Relaxed point defects in CoSi4 (I4/mmm)

Each is one defect in a periodic cell, named by the atoms that it adds and removes. Nearby atoms may have rearranged, and its site needn't be the most stable one. Unless it was free, the lattice is the bulk crystal's, which may come from another functional.

Sb in place of one Co atom (Co11SbSi48), relaxed in r2SCAN:
60
Lattice="0 0 10.0626 -7.4404 7.4404 0 -1.8601 -9.3005 -5.0313" pbc="T T T"
Si -3.716 -5.548 -3.713
Si -5.545 -3.719 -3.714
Si -1.504 -7.185 -3.523
Si -7.183 -1.513 -3.524
Si -3.78 -5.603 -1.362
Si -5.6 -3.783 -1.363
Si -1.861 -7.468 -1.279
Si -1.927 -3.949 -1.328
Si -7.464 -1.862 -1.278
Si -3.951 -1.928 -1.328
Si -5.593 0.01 -1.348
Si -7.43 1.847 -1.348
Co -3.719 -7.434 0.002
Co -3.755 -3.757 0.002
Co -7.432 -3.721 0.002
Co -7.427 0.013 0
Co -3.747 -0.009 0.002
Co -7.447 3.694 0.001
Si -1.862 -7.485 1.286
Si -1.927 -3.947 1.333
Si -7.484 -1.864 1.285
Si -3.95 -1.929 1.333
Si -3.755 1.863 1.319
Si -5.574 3.685 1.318
Si -3.787 -5.605 1.367
Si -5.603 -3.789 1.367
Si -5.596 0.005 1.353
Si -7.436 1.845 1.353
Si -2.115 -0.361 1.512
Si -7.795 5.327 1.511
Si -1.476 -7.174 3.521
Si -7.172 -1.485 3.522
Si -3.714 -5.52 3.716
Si -5.512 -3.718 3.716
Si -1.858 -3.697 3.681
Si -3.695 -1.858 3.681
Si -5.335 0.075 3.702
Si -3.69 1.936 3.669
Si -7.362 2.108 3.701
Si -5.502 3.749 3.668
Si -1.808 0.009 3.751
Si -7.429 5.629 3.751
Sb -1.859 -9.295 5.025
Co -5.574 -5.577 5.033
Co -1.841 -5.544 5.033
Co -1.864 -1.866 5.033
Co -5.542 -1.845 5.033
Co -5.536 1.902 5.034
Si -1.834 0.007 6.314
Si -7.432 5.605 6.313
Si -1.87 -3.7 6.385
Si -3.699 -1.869 6.385
Si -5.358 0.072 6.364
Si -3.691 1.921 6.398
Si -7.366 2.083 6.364
Si -5.519 3.749 6.398
Si -2.117 -0.367 8.553
Si -7.803 5.324 8.553
Si -3.769 1.864 8.748
Si -5.572 3.666 8.748

Sb in place of one Si atom (Co12SbSi47), relaxed in r2SCAN:
60
Lattice="0 0 10.0626 -7.4404 7.4404 0 -1.8601 -9.3005 -5.0313" pbc="T T T"
Si -3.723 -5.357 -3.699
Si -5.547 -3.705 -3.693
Si -7.411 -2.024 -3.7
Sb -1.807 -7.412 -3.579
Si -5.588 -0.054 -1.352
Si -3.779 -5.584 -1.341
Si -5.572 -3.804 -1.339
Si -1.857 -3.761 -1.339
Si -7.414 -1.878 -1.337
Si -3.729 -1.874 -1.347
Si -7.377 1.859 -1.338
Si -1.863 -7.705 -1.116
Co -3.736 -7.42 0.027
Co -7.428 -3.718 -0.006
Co -3.719 -3.711 0.004
Co -7.416 0.009 0.026
Co -3.722 0.003 -0.01
Co -7.43 3.723 0.012
Si -1.853 -7.277 1.348
Si -3.694 -5.55 1.341
Si -1.859 -3.702 1.316
Si -5.577 -3.646 1.338
Si -7.4 -1.853 1.34
Si -3.757 -1.854 1.337
Si -1.883 -0.183 1.328
Si -5.562 0.06 1.348
Si -7.431 1.882 1.34
Si -3.789 1.869 1.331
Si -5.56 3.732 1.334
Si -7.421 5.569 1.348
Si -1.887 -7.454 3.665
Si -3.727 -5.645 3.693
Si -5.598 -3.726 3.691
Si -1.893 -3.688 3.665
Si -3.733 -1.955 3.694
Si -7.439 -1.862 3.69
Si -5.662 -0.006 3.703
Si -1.938 -0.006 3.688
Si -7.433 1.801 3.695
Si -3.712 1.805 3.684
Si -5.622 3.715 3.689
Si -7.44 5.478 3.708
Co -5.573 -5.579 5.029
Co -1.857 -5.501 4.968
Co -5.583 -1.853 5.031
Co -1.864 -1.84 5.028
Co -5.573 1.863 5.021
Si -7.429 5.726 6.348
Si -1.826 -3.67 6.367
Si -3.714 -1.767 6.364
Si -5.466 0.02 6.36
Si -1.829 0.02 6.369
Si -3.726 1.921 6.379
Si -7.397 2.123 6.367
Si -5.469 3.748 6.366
Si -1.872 -0.008 8.719
Si -3.687 1.854 8.733
Si -5.579 3.696 8.721
Si -7.468 5.537 8.692
Co -7.444 7.373 10.009
